Relaxed point defects in Y2Mo4O15 (P21/c)

Each is one defect in a periodic cell, named by the atoms that it adds and removes. Nearby atoms may have rearranged, and its site needn't be the most stable one. Unless it was free, the lattice is the bulk crystal's, which may come from another functional.

Nb in place of one Mo atom (Mo15NbO60Y8, charge +1), loosely relaxed in r2SCAN:
84
Lattice="-4.0091 0 -10.2215 6.8183 -9.6052 0.0137 -6.8183 -9.6052 -0.0137" pbc="T T T"
O -3.963 -9.585 -10.175
Mo -7.048 -7.203 -9.997
Mo 0.074 -7.247 -10.009
Nb -3.472 -17.916 -9.374
O -2.328 -3.393 -9.358
O -2.337 -12.808 -9.33
O -0.061 -11.097 -9.297
O -3.452 -16.138 -9.208
O -6.958 -11.191 -9.154
O -0.973 -6.197 -9.091
O -6.164 -8.353 -8.987
O -7.644 -5.928 -8.997
O 1.14 -8.282 -8.878
O -3.689 -6.951 -8.741
Mo -3.563 -8.678 -8.605
O -8.868 -9.152 -8.289
O -1.86 -8.992 -8.349
O -4.949 -4.54 -8.083
O -4.946 -14.173 -8.004
Y -2.627 -14.505 -7.901
Y -2.644 -5.067 -7.906
O 3.461 -9.128 -7.556
Y 0.048 -9.862 -7.409
Y -6.722 -9.884 -7.301
O -4.422 -9.335 -7.237
O -0.615 -13.681 -6.957
O -0.657 -4.289 -6.929
Mo 1.085 -13.417 -6.7
O 1.204 -11.653 -6.694
Mo -5.802 -13.519 -6.635
O -5.743 -11.779 -6.56
O -3.348 -3.565 -6.289
O -2.52 -15.952 -6.174
O -3.368 -13.095 -6.218
O -1.545 -10.843 -6.203
O -2.497 -6.51 -6.149
O -1.538 -1.292 -6.114
O -0.24 -8.235 -5.878
O -7.133 -8.14 -5.947
Mo -2.495 -11.929 -5.196
Mo -2.57 -2.371 -5.205
O 1.362 -14.404 -5.125
Mo -1.52 -16.837 -5.025
Mo -1.479 -7.341 -4.978
O 1.367 -4.818 -5.021
O 2.983 -11.054 -4.391
O -3.652 -11.031 -4.228
O -1.444 -12.79 -4.08
O 4.291 -8.322 -4.089
O -2.497 -8.405 -4.028
O -1.585 -3.21 -4.006
O -0.695 -15.699 -3.912
O -0.712 -6.145 -3.9
O 1.721 -7.464 -3.487
Mo -5.12 -5.697 -3.516
O -5.126 -7.451 -3.431
Mo 1.737 -5.726 -3.427
O -6.287 -10.196 -3.305
O -3.448 -5.309 -3.271
O -3.409 -14.929 -3.164
O 0.36 -9.827 -2.947
Y 2.707 -9.42 -2.859
Y -4.149 -9.406 -2.788
Y -1.386 -14.155 -2.275
O 4.699 -10.387 -2.273
Y -1.428 -4.645 -2.256
O 0.89 -14.583 -2.133
O 0.859 -5.132 -2.042
Mo -0.445 -1.052 -1.909
O -2.145 -9.975 -1.721
O -0.469 -12.173 -1.487
Mo -0.467 -10.442 -1.545
O -0.375 -2.743 -1.471
O 2.049 -10.943 -1.257
O -4.803 -10.913 -1.165
O 3.803 -13.256 -0.975
O -2.984 -13.161 -1.014
O -2.009 -6.544 -1.028
O 3.132 -8.217 -0.895
O -1.692 -15.88 -0.8
O -0.181 -18.967 -0.632
O -4.491 -8.072 -0.49
Mo -3.971 -12.063 -0.075
Mo 2.879 -12.036 -0.124

Nb in place of one Mo atom (Mo15NbO60Y8, charge +3, atomic moments summing to 1.7 μB), loosely relaxed in r2SCAN:
84
Lattice="-4.0091 0 -10.2215 6.8183 -9.6052 0.0137 -6.8183 -9.6052 -0.0137" pbc="T T T"
O -7.583 -10.77 -10.183
Mo -7.024 -7.208 -10.149
O -3.839 -0.193 -10.127
O -2.476 -12.95 -9.529
Nb -7.012 -13.781 -9.257
O -6.849 -11.145 -9.279
O -1.164 -15.669 -9.214
O -0.175 -11.289 -9.245
O 0.791 -8.559 -9.238
O -6.144 -8.327 -9.062
O -0.792 -6.063 -9.141
O -1.884 -3.54 -9.067
O -3.698 -6.957 -8.858
O -3.859 -16.551 -8.752
Mo -3.636 -8.698 -8.711
Mo -3.642 -18.288 -8.609
O -1.944 -9.019 -8.441
O -8.772 -8.895 -8.257
O -5.185 -13.734 -8.24
Y -2.795 -14.612 -8.08
O -5.154 -4.5 -8.119
Y -2.994 -5.046 -7.886
Y 0.021 -9.877 -7.455
O -4.468 -9.316 -7.299
Y -6.785 -9.565 -7.227
O 2.31 -9.325 -7.238
O -0.881 -13.76 -7.019
O -0.488 -4.175 -6.878
Mo 0.808 -13.469 -6.714
O 0.96 -11.751 -6.566
Mo -5.68 -13.233 -6.465
O -3.561 -13.079 -6.433
O -5.859 -11.531 -6.361
O -1.655 -10.836 -6.263
O -3.376 -3.524 -6.3
O -2.678 -15.881 -6.174
O -2.464 -6.389 -6.229
O -1.589 -1.208 -6.226
O -0.216 -8.101 -6.054
O -7.104 -7.885 -5.988
Mo -2.576 -11.973 -5.327
Mo -2.54 -2.334 -5.263
O 1.269 -14.442 -5.194
Mo -1.612 -16.746 -5.071
Mo -1.384 -7.206 -5.1
O -5.433 -14.081 -4.873
O -1.509 -12.867 -4.269
O -3.672 -11.082 -4.306
O 3.059 -11.067 -4.341
O -2.508 -17.963 -4.206
O -2.363 -8.317 -4.17
O -1.496 -3.138 -4.091
O -0.585 -6.025 -4.013
O -0.789 -15.669 -3.936
O -5.105 -7.463 -3.703
O 1.78 -7.375 -3.603
Mo -5.051 -5.72 -3.625
Mo 1.716 -5.658 -3.38
O -3.371 -5.352 -3.405
O -3.443 -14.831 -3.08
O 0.45 -9.748 -3.076
Y -3.956 -9.26 -2.965
Y 2.73 -9.389 -2.945
O -6.02 -10.154 -2.686
Y -1.302 -14.148 -2.394
Y -1.425 -4.591 -2.317
O 0.952 -14.693 -2.207
O -2.049 -10.072 -1.954
O 0.834 -5.187 -1.957
O 4.835 -10.013 -1.931
O -0.328 -12.193 -1.747
Mo -0.362 -10.46 -1.71
Mo -0.407 -0.984 -1.481
O 2.041 -10.864 -1.281
O -0.447 -2.708 -1.344
O 3.733 -13.199 -1.148
O -1.659 -16.136 -1.007
O -4.056 -8.17 -0.993
O 2.799 -8.062 -1.047
O -1.878 -6.345 -0.942
O -2.589 -13.419 -0.737
Mo 2.783 -12.082 -0.198
O -0.039 -9.66 -0.029
Mo 3.996 -7.357 -0.021

Nb in place of one Mo atom (Mo15NbO60Y8, atomic moments summing to 0.8 μB), loosely relaxed in r2SCAN:
84
Lattice="-4.0091 0 -10.2215 6.8183 -9.6052 0.0137 -6.8183 -9.6052 -0.0137" pbc="T T T"
Mo -6.94 -7.143 -10.096
Mo -0.041 -7.132 -10.098
O -2.3 -12.873 -9.36
O -2.32 -3.334 -9.379
O -6.882 -11.204 -9.215
O -0.048 -11.154 -9.22
O -1.021 -6.021 -9.172
O -1.096 -15.622 -9.141
O -6.071 -8.278 -9.035
O 0.87 -8.227 -8.98
O -3.541 -16.433 -8.847
O -3.65 -6.935 -8.741
Nb -3.692 -18.399 -8.625
Mo -3.604 -8.672 -8.646
O -8.729 -9.015 -8.362
O -1.917 -9.028 -8.382
O -4.941 -14.181 -8.065
O -4.966 -4.539 -8.1
Y -2.641 -14.53 -7.888
Y -2.678 -5.02 -7.94
Y -6.77 -9.802 -7.421
Y 0.077 -9.823 -7.369
O -4.451 -9.327 -7.266
O 2.303 -9.441 -7.133
O -0.656 -4.277 -6.968
O -0.65 -13.876 -6.93
Mo -5.802 -13.497 -6.696
Mo 1.034 -13.505 -6.68
O -5.774 -11.76 -6.635
O 1.03 -11.774 -6.592
O -3.363 -13.07 -6.276
O -3.364 -3.509 -6.316
O -1.573 -10.8 -6.163
O -1.567 -1.234 -6.177
O -2.552 -15.999 -6.136
O -2.56 -6.401 -6.13
O -7.102 -8.113 -5.956
O -0.308 -8.123 -5.947
Mo -2.529 -11.91 -5.207
Mo -2.538 -2.344 -5.238
O -5.406 -4.816 -5.108
O 1.39 -4.783 -5.082
Mo -1.494 -16.85 -5.011
Mo -1.51 -7.257 -5.004
O 3.077 -11.078 -4.285
O -3.734 -11.044 -4.274
O -2.441 -17.975 -4.061
O -1.475 -12.768 -4.088
O -2.468 -8.374 -4.056
O -1.499 -3.208 -4.108
O -0.671 -15.686 -3.93
O -0.672 -6.105 -3.927
O -5.099 -7.467 -3.593
O 1.759 -7.463 -3.599
Mo -5.051 -5.731 -3.514
Mo 1.78 -5.726 -3.504
O -3.364 -14.938 -3.245
O -3.37 -5.367 -3.247
O -6.349 -9.907 -3.003
O 0.463 -9.87 -2.994
Y -4.091 -9.378 -2.808
Y 2.752 -9.393 -2.836
Y -1.337 -14.162 -2.304
Y -1.363 -4.607 -2.301
O 0.935 -14.671 -2.116
O 0.932 -5.124 -2.105
O 4.732 -10.232 -1.914
O -2.045 -10.117 -1.868
Mo -0.372 -10.505 -1.597
O -0.325 -2.737 -1.56
Mo -0.406 -0.999 -1.641
O -0.348 -12.243 -1.507
O -4.707 -10.953 -1.23
O 2.06 -10.887 -1.193
O -2.944 -13.219 -1.029
O 3.842 -13.172 -1.043
O -3.965 -8.007 -1.005
O 2.944 -8.03 -0.987
O -1.677 -15.858 -0.847
O -1.738 -6.266 -0.819
Mo -3.912 -12.082 -0.112
Mo 2.906 -12.025 -0.11
O 0.013 -9.581 -0.01
O -0.04 -0.207 -0.025

Nb in place of one Mo atom (Mo15NbO60Y8, charge +2, atomic moments summing to 0.9 μB), loosely relaxed in r2SCAN:
84
Lattice="-4.0091 0 -10.2215 6.8183 -9.6052 0.0137 -6.8183 -9.6052 -0.0137" pbc="T T T"
O -3.976 -9.719 -10.112
Mo -6.796 -7.162 -10.091
Mo -0.15 -7.011 -10.106
O -2.244 -12.894 -9.35
O -1.25 -5.852 -9.329
O -2.712 -3.448 -9.284
O -8.436 -12.277 -9.19
O -0.027 -11.09 -9.224
O -7.709 -6.045 -9.105
O -6.044 -8.42 -9.04
O 0.639 -8.081 -8.935
Mo -3.508 -18.322 -8.73
O -3.47 -16.598 -8.721
O -3.708 -7.03 -8.562
O -8.681 -9.242 -8.49
Mo -3.642 -8.772 -8.53
O -1.959 -9.091 -8.261
O -4.902 -14.309 -8.214
Y -2.567 -14.615 -7.944
O -4.906 -4.594 -7.947
Y -2.676 -5.239 -7.659
Y 0.104 -9.774 -7.394
O 2.407 -9.356 -7.378
Y -6.755 -9.731 -7.292
O -5.903 -11.843 -7.153
O -4.471 -9.429 -7.136
O -0.541 -4.533 -6.984
O -0.647 -13.809 -6.902
Mo -5.721 -13.563 -6.883
Mo 1.033 -13.455 -6.62
O 1.127 -11.721 -6.639
O -3.434 -13.016 -6.427
O -1.521 -10.813 -6.161
O -3.19 -3.498 -6.247
O -2.512 -15.951 -6.094
O -8.327 -10.76 -6.078
O -7.088 -8.083 -5.923
O -2.506 -6.5 -5.882
O -0.179 -8.111 -5.839
Mo -2.565 -11.908 -5.291
O -5.319 -14.386 -5.191
Mo -2.475 -2.294 -5.147
Mo -1.48 -16.816 -4.963
O 1.451 -14.273 -4.988
Mo -1.319 -7.259 -4.824
O -3.738 -10.997 -4.336
O 3.078 -11.05 -4.26
O -1.577 -12.816 -4.164
O -2.455 -17.926 -4.023
O -1.421 -3.097 -3.98
O -0.616 -15.677 -3.9
O -2.209 -8.383 -3.842
O -0.492 -6.014 -3.797
O -4.962 -7.42 -3.656
O 1.76 -7.377 -3.608
Mo 1.822 -5.656 -3.603
Mo -4.945 -5.683 -3.484
O -3.321 -14.982 -3.374
O -3.266 -5.31 -3.194
O -6.434 -9.772 -3.091
O 0.44 -9.763 -2.902
Y 2.717 -9.362 -2.812
Y -3.989 -9.308 -2.833
Y -1.27 -14.152 -2.332
Y -1.326 -4.535 -2.231
O 1.013 -14.711 -2.073
O 1.17 -4.682 -2.138
O 4.752 -10.224 -1.921
O -2.048 -10.106 -1.753
Mo -0.379 -0.836 -1.683
O -0.341 -12.248 -1.553
Mo -0.374 -10.503 -1.541
O -3.131 -13.179 -1.415
O -4.82 -10.903 -1.434
O -0.184 -2.634 -1.43
O 2.089 -10.901 -1.201
Nb -4.803 -12.679 -1.045
O 2.928 -7.979 -1.026
O -3.885 -7.938 -1.006
O -2.889 -3.531 -1.002
O -1.742 -15.745 -0.817
O -1.571 -6.277 -0.792
O -0.03 -19.04 -0.167
Mo 2.938 -12.006 -0.088

Nb in place of one Mo atom (Mo31NbO120Y16, charge -1), relaxed in r2SCAN:
168
Lattice="2.8092 -9.6052 -10.2078 -2.8092 -9.6052 10.2078 -10.8273 0 -10.2352" pbc="T T T"
O -8.544 -9.348 -17.405
O -5.575 -10.842 -16.364
Mo -6.543 -11.955 -15.435
O -7.741 -11.091 -14.478
O -6.437 -8.385 -14.256
O -9.078 -7.46 -13.849
Mo -9.04 -5.722 -13.763
O -7.362 -5.345 -13.487
O -3.559 -9.882 -13.189
Y -8.079 -9.379 -13.06
Y -1.271 -9.389 -13.029
O -9.888 -14.688 -12.366
O -9.879 -5.088 -12.37
O -6.072 -10.15 -12.07
Mo -4.394 -10.531 -11.8
O -4.365 -12.269 -11.712
O -8.765 -10.896 -11.42
O -1.957 -10.908 -11.396
O -6.99 -13.186 -11.296
O -6.961 -3.615 -11.283
O -7.954 -7.996 -11.249
O -1.171 -7.986 -11.239
O -5.694 -6.277 -11.065
Mo -7.942 -12.063 -10.346
Mo -1.125 -12.069 -10.322
Mo -7.914 -2.483 -10.342
O -4.012 -9.608 -10.214
Mo -6.899 -7.145 -10.123
O -9.143 -12.931 -9.408
O -2.327 -12.946 -9.381
O -9.123 -3.348 -9.395
O -7.809 -15.597 -9.182
O -6.886 -11.215 -9.216
O -0.077 -11.225 -9.193
O -7.853 -6.029 -9.17
O 0.717 -8.316 -9.074
O -6.081 -8.309 -9.046
O -10.507 -16.415 -8.748
Mo -10.447 -8.681 -8.654
O -10.477 -6.944 -8.749
O -3.663 -6.945 -8.725
Nb -10.448 -18.25 -8.644
Mo -3.622 -8.684 -8.63
O -8.662 -18.625 -8.375
O -8.771 -9.063 -8.381
O -1.951 -9.058 -8.354
O -4.953 -14.126 -8.094
O -4.955 -4.521 -8.105
Y -9.509 -14.659 -7.967
Y -2.674 -14.628 -7.93
Y -9.486 -5.018 -7.946
Y -2.671 -5.022 -7.932
Y -6.752 -9.83 -7.416
Y 0.133 -9.815 -7.387
O -11.291 -9.32 -7.265
O -4.47 -9.328 -7.243
O -7.468 -13.857 -6.977
O -0.66 -13.905 -6.961
O -7.475 -4.267 -6.977
Mo -5.796 -13.482 -6.705
Mo -5.798 -3.876 -6.715
O 1.041 -11.794 -6.591
O -5.756 -11.743 -6.616
O -5.773 -2.144 -6.633
O -10.171 -13.103 -6.309
O -3.334 -13.101 -6.302
O -10.169 -3.517 -6.309
O -3.359 -3.495 -6.31
O -8.383 -10.826 -6.194
O -1.549 -10.827 -6.165
O -9.327 -16.006 -6.118
O -2.553 -16.02 -6.13
O -9.361 -6.423 -6.149
O -2.558 -6.401 -6.128
O -7.108 -8.144 -5.96
O -7.072 -17.737 -5.927
O -0.31 -8.121 -5.943
Mo -9.339 -11.946 -5.241
Mo -2.51 -11.94 -5.224
Mo -2.541 -2.331 -5.232
O -5.412 -14.401 -5.117
O -5.418 -4.792 -5.118
Mo -8.285 -16.871 -5
Mo -8.31 -7.271 -5.018
Mo -1.501 -7.25 -4.999
O -10.533 -11.069 -4.298
O -3.711 -11.064 -4.279
O -3.748 -1.465 -4.294
O -8.284 -12.798 -4.112
O -1.458 -12.795 -4.096
O -9.268 -8.386 -4.07
O -8.296 -3.203 -4.101
O -1.49 -3.183 -4.105
O -2.449 -8.374 -4.045
O -7.465 -15.704 -3.919
O -0.672 -15.709 -3.928
O -7.485 -6.107 -3.943
O -0.67 -6.089 -3.927
O -5.063 -17.061 -3.619
O -11.894 -7.469 -3.639
O -5.069 -7.456 -3.626
Mo -5.035 -15.324 -3.53
Mo -11.852 -5.734 -3.542
Mo -5.036 -5.717 -3.537
O -3.356 -14.94 -3.27
O -10.174 -5.356 -3.274
O -3.36 -5.337 -3.263
O -6.349 -9.88 -3
O 0.457 -9.876 -2.981
Y -10.91 -9.392 -2.829
Y -4.073 -9.379 -2.831
Y -8.153 -14.187 -2.312
Y -1.34 -14.186 -2.299
Y -8.165 -4.588 -2.306
Y -1.338 -4.564 -2.294
O -5.862 -14.678 -2.133
O -5.877 -5.076 -2.147
O -8.865 -10.145 -1.887
O -2.056 -10.144 -1.86
O -2.103 -0.571 -1.903
Mo -7.192 -10.525 -1.61
Mo -0.378 -10.523 -1.592
Mo -0.414 -0.937 -1.617
O -7.155 -12.264 -1.518
O -0.346 -12.261 -1.503
O -0.353 -2.685 -1.497
O -11.522 -10.942 -1.232
O -4.741 -10.902 -1.2
O -2.968 -13.181 -1.069
O -10.756 -7.983 -1.055
O -2.985 -3.59 -1.062
O -3.943 -7.992 -1.03
O -1.719 -15.876 -0.879
O -8.503 -6.276 -0.867
O -1.691 -6.266 -0.847
Mo -3.924 -12.063 -0.12
O -0.012 -0.06 -0.081
O -6.801 -9.609 -0.028
O -0.002 -9.601 -0.004
Mo -2.909 -16.744 0.085
Mo -9.702 -7.146 0.087
Mo -2.891 -7.139 0.095
O -5.127 -12.935 0.821
O -3.851 -15.621 1.049
O -9.653 -11.245 0.978
O -2.871 -11.212 1.008
O -3.848 -6.022 1.043
O -8.835 -8.297 1.142
O -2.068 -8.302 1.172
O -6.462 -6.938 1.478
Mo -6.444 -8.679 1.564
O -4.762 -9.06 1.836
O -0.979 -14.037 2.115
O -0.945 -4.547 2.119
Y -9.617 -9.795 2.757
Y -2.756 -9.817 2.808
O -7.275 -9.325 2.951
O -3.484 -13.837 3.255
Mo -1.804 -13.452 3.525
Mo -1.791 -3.916 3.514
O -1.774 -11.713 3.642
O -4.396 -10.812 4.029
O -3.102 -8.13 4.255
O -1.408 -14.401 5.098
O -1.405 -4.832 5.102
Mo -4.305 -7.263 5.202
O -5.262 -8.383 6.145
O -2.34 -9.895 7.214

Sr in place of one Y atom (Mo16O60SrY7, charge +1), loosely relaxed in r2SCAN:
84
Lattice="-4.0091 0 -10.2215 6.8183 -9.6052 0.0137 -6.8183 -9.6052 -0.0137" pbc="T T T"
Mo -6.83 -7.185 -10.16
Mo -0.119 -7.207 -10.068
O -6.517 -11.215 -9.605
O -3.858 -10.143 -9.58
O -2.351 -13.041 -9.423
O -0.453 -11.023 -9.259
O -2.267 -3.121 -9.253
O -5.902 -8.446 -9.238
O -7.767 -6.153 -9.103
O -0.936 -5.95 -9.149
O 0.765 -8.331 -8.985
O -3.605 -6.953 -8.884
O -3.581 -16.595 -8.776
Mo -3.554 -18.328 -8.672
O -8.673 -9.132 -8.511
Mo -3.576 -8.631 -8.424
O -4.917 -4.649 -8.177
O -4.882 -14.193 -8.075
O -1.914 -8.912 -8.026
Y -2.619 -5.045 -7.992
Y -2.614 -14.703 -7.882
Y -6.703 -9.757 -7.45
Y 0.131 -9.782 -7.344
O 2.461 -9.328 -7.237
O -0.586 -13.921 -7
O -4.502 -8.98 -6.996
O -0.601 -4.155 -7.026
O 1.122 -11.779 -6.9
O -5.628 -11.664 -6.868
Mo 1.1 -13.518 -6.8
Mo -5.738 -13.41 -6.772
O -3.312 -3.542 -6.428
O -3.237 -13.078 -6.3
O -8.294 -10.838 -6.315
O -2.505 -6.464 -6.242
O -2.592 -16.045 -6.122
O -7.032 -8.023 -6.133
O -1.41 -10.849 -6.044
O -0.21 -8.129 -5.849
Mo -2.503 -2.332 -5.37
Mo -2.473 -11.928 -5.167
Mo -1.392 -16.821 -5.084
O 1.46 -14.3 -5.134
O -5.424 -14.169 -5.101
Mo -1.471 -7.219 -5.029
O 3.046 -11.067 -4.579
O -3.715 -10.995 -4.331
O -2.191 -17.988 -4.113
O -1.538 -3.107 -4.107
O -0.597 -15.609 -4.018
O -2.421 -8.304 -4.029
O -0.739 -5.944 -4.025
O -1.526 -12.763 -3.936
O 1.544 -7.327 -3.77
O -5.074 -7.354 -3.622
Mo 1.718 -5.627 -3.575
Mo -5.08 -5.609 -3.541
O -3.391 -15.011 -3.308
O -3.418 -5.214 -3.212
O -6.389 -9.816 -2.984
Sr 2.694 -9.27 -2.97
Y -4.119 -9.296 -2.922
Y -1.435 -14.331 -2.318
Y -1.369 -4.499 -2.34
O 0.873 -14.555 -2.151
O 0.892 -5.032 -2.154
O 0.556 -10.453 -1.946
O 4.711 -10.203 -1.79
O -2.016 -10.134 -1.819
O 1.784 -11.16 -1.582
Mo -0.426 -0.909 -1.606
O -0.316 -2.649 -1.516
O -4.699 -10.904 -1.265
O -3.248 -13.344 -1.136
O -3.899 -7.999 -1.065
O -1.78 -16.071 -0.981
O 3.839 -13.06 -0.96
O -0.717 -12.56 -0.936
O -1.723 -6.207 -0.884
O 2.699 -8.084 -0.758
Mo -0.93 -10.872 -0.689
Mo -3.951 -12.08 -0.2
Mo 2.7 -12.041 -0.152
O 0.001 -0.049 -0.003

Sr in place of one Y atom (Mo16O60SrY7, charge +3), loosely relaxed in r2SCAN:
84
Lattice="-4.0091 0 -10.2215 6.8183 -9.6052 0.0137 -6.8183 -9.6052 -0.0137" pbc="T T T"
Mo -6.94 -7.166 -10.098
Mo -0.125 -7.157 -10.11
O -4.187 -9.8 -9.985
O -4.012 -0.155 -10.037
O -2.165 -12.82 -9.333
O -2.441 -3.264 -9.29
O -1.118 -15.626 -9.19
O -6.985 -11.172 -9.145
O 0.71 -8.358 -9.059
O -0.963 -5.99 -9.074
O 0.087 -11.293 -8.97
O -6.046 -8.255 -8.991
O -3.766 -16.474 -8.778
O -3.687 -6.935 -8.831
Mo -3.71 -18.208 -8.565
Mo -3.698 -8.645 -8.538
O -2.019 -9.069 -8.334
O -8.838 -8.916 -8.272
Y -2.702 -5.107 -8.054
O -5.079 -4.645 -8.117
Y -2.722 -14.611 -7.958
O -5.118 -14.024 -8.022
Y -6.809 -9.663 -7.406
Y 0.014 -9.659 -7.324
O -4.487 -9.126 -7.075
O 2.276 -9.114 -7.108
O -0.579 -13.701 -6.878
Mo 1.125 -13.554 -6.663
Mo -5.713 -13.274 -6.588
O -5.709 -11.553 -6.595
O 1.248 -11.597 -6.553
O -0.805 -3.827 -6.605
O -3.433 -3.651 -6.438
O -3.493 -13.045 -6.314
O -2.527 -15.889 -6.187
O -1.562 -10.855 -6.166
O -2.583 -6.423 -6.187
O -8.337 -10.817 -6.132
O -6.991 -7.919 -6.022
O -0.443 -8.199 -5.75
Mo -2.115 -2.751 -5.599
O -5.372 -5.093 -5.28
Mo -2.598 -11.887 -5.213
Mo -1.408 -16.696 -5.069
O 1.67 -11.792 -5.115
O -5.517 -14.158 -4.991
O 2.966 -11.308 -4.874
Mo -1.659 -7.235 -4.927
O -3.746 -10.939 -4.282
O -2.24 -17.889 -4.152
O -1.607 -12.756 -4.07
O -0.663 -15.504 -3.952
O -0.791 -5.999 -3.971
O -1.646 -3.117 -3.964
O -2.685 -8.252 -3.922
O 1.629 -7.397 -3.826
Mo 1.712 -5.714 -3.518
Mo -5.183 -5.622 -3.459
O -3.42 -14.981 -3.262
O -5.343 -7.341 -3.257
O -3.494 -5.294 -3.185
Sr 2.817 -9.39 -3.054
O -6.652 -9.901 -2.798
Y -4.408 -9.315 -2.846
O 0.002 -9.8 -2.675
Y -1.516 -14.186 -2.272
O 0.826 -14.313 -2.19
Y -1.342 -4.658 -2.236
O 0.877 -5.244 -2.058
O -0.749 -12.152 -1.396
O 4.567 -10.557 -1.419
O -0.259 -2.789 -1.394
Mo -0.496 -1.069 -1.365
O 2.012 -11.089 -1.263
Mo 0.202 -10.733 -1.27
O -4.691 -10.905 -1.233
O -3.875 -8.153 -0.983
O -1.745 -15.942 -0.905
O -3.096 -13.264 -0.91
O 2.764 -7.981 -0.933
O -1.739 -6.321 -0.833
O -2.822 -3.697 -0.771
Mo -4.012 -12.058 -0.042
Mo 3.129 -12.04 0.007

Sr in place of one Y atom (Mo16O60SrY7, charge +2, atomic moments summing to 0.8 μB), loosely relaxed in r2SCAN:
84
Lattice="-4.0091 0 -10.2215 6.8183 -9.6052 0.0137 -6.8183 -9.6052 -0.0137" pbc="T T T"
Mo -6.791 -7.307 -10.158
Mo -0.122 -7.234 -10.089
O -3.66 -10.162 -9.719
O -6.639 -11.248 -9.524
O -2.392 -13.062 -9.423
O -5.818 -8.692 -9.367
O -0.533 -11.012 -9.271
O -2.431 -3.18 -9.32
O -0.978 -5.997 -9.174
O 0.782 -8.34 -8.997
O -7.667 -6.318 -9.024
O -3.652 -6.987 -8.889
O -3.53 -16.614 -8.799
Mo -3.528 -18.345 -8.675
O -8.648 -9.159 -8.501
Mo -3.534 -8.662 -8.46
O -4.913 -4.683 -8.156
O -4.841 -14.226 -8.074
O -1.873 -8.87 -8.033
Y -2.626 -5.076 -7.982
Y -2.582 -14.741 -7.861
Y -6.709 -9.748 -7.378
Y 0.154 -9.759 -7.324
O 2.482 -9.313 -7.23
O -0.583 -4.143 -7.106
O -0.571 -13.951 -6.993
O 1.121 -11.787 -6.95
O -4.469 -9.05 -7.049
O -5.588 -11.669 -6.946
Mo 1.11 -13.522 -6.795
Mo -5.726 -13.411 -6.809
O -3.289 -3.534 -6.437
O -3.209 -13.098 -6.282
O -8.264 -10.837 -6.248
O -6.944 -7.931 -6.159
O -2.507 -6.468 -6.236
O -2.58 -16.065 -6.104
O -1.411 -10.852 -6.069
O -0.223 -8.151 -5.809
Mo -2.508 -2.34 -5.347
Mo -2.469 -11.915 -5.168
Mo -1.318 -16.769 -5.088
O 1.49 -14.266 -5.113
O -5.46 -14.119 -5.109
Mo -1.489 -7.223 -5.01
O 3.027 -11.074 -4.578
O -3.719 -10.974 -4.346
O -2.045 -17.982 -4.118
O -1.58 -3.13 -4.066
O -0.593 -15.523 -4.013
O -2.474 -8.282 -4.017
O -0.761 -5.948 -4.008
O -1.518 -12.708 -3.911
O 1.564 -7.259 -3.777
O -5.134 -7.318 -3.562
Mo 1.726 -5.56 -3.582
Mo -5.1 -5.57 -3.509
O -3.386 -14.931 -3.317
O -3.436 -5.215 -3.161
Sr 2.792 -9.174 -3.079
O -6.421 -9.845 -2.976
Y -4.171 -9.284 -2.951
Y -1.435 -14.279 -2.298
Y -1.377 -4.525 -2.316
O 0.888 -4.986 -2.155
O 0.864 -14.456 -2.131
O 0.647 -10.477 -1.992
O 1.783 -11.106 -1.755
O 4.66 -10.215 -1.78
O -1.907 -9.958 -1.749
Mo -0.474 -0.916 -1.598
O -0.365 -2.651 -1.483
O -4.687 -10.956 -1.314
O -3.262 -13.387 -1.071
O -1.807 -16.059 -1.003
O -3.926 -8.042 -1.039
O 3.77 -13.047 -0.934
O -0.794 -12.374 -0.943
O -1.744 -6.271 -0.883
O 2.717 -8.144 -0.78
Mo -1.131 -10.763 -0.452
Mo -4.055 -12.139 -0.195
Mo 2.632 -12.036 -0.143
O 0.013 -0.076 -0.002
